Relaxed crystal structures

Cu3CrS4 (P-43m), relaxed in r2SCAN:
{"group": "P-43m", "cell": {"a": 5.38}, "sites": [["Cu", "3c", 0, 0.5, 0.5], ["Cr", "1b", 0.5, 0.5, 0.5], ["S", "4e", 0.2655, 0.2655, 0.2655]]}
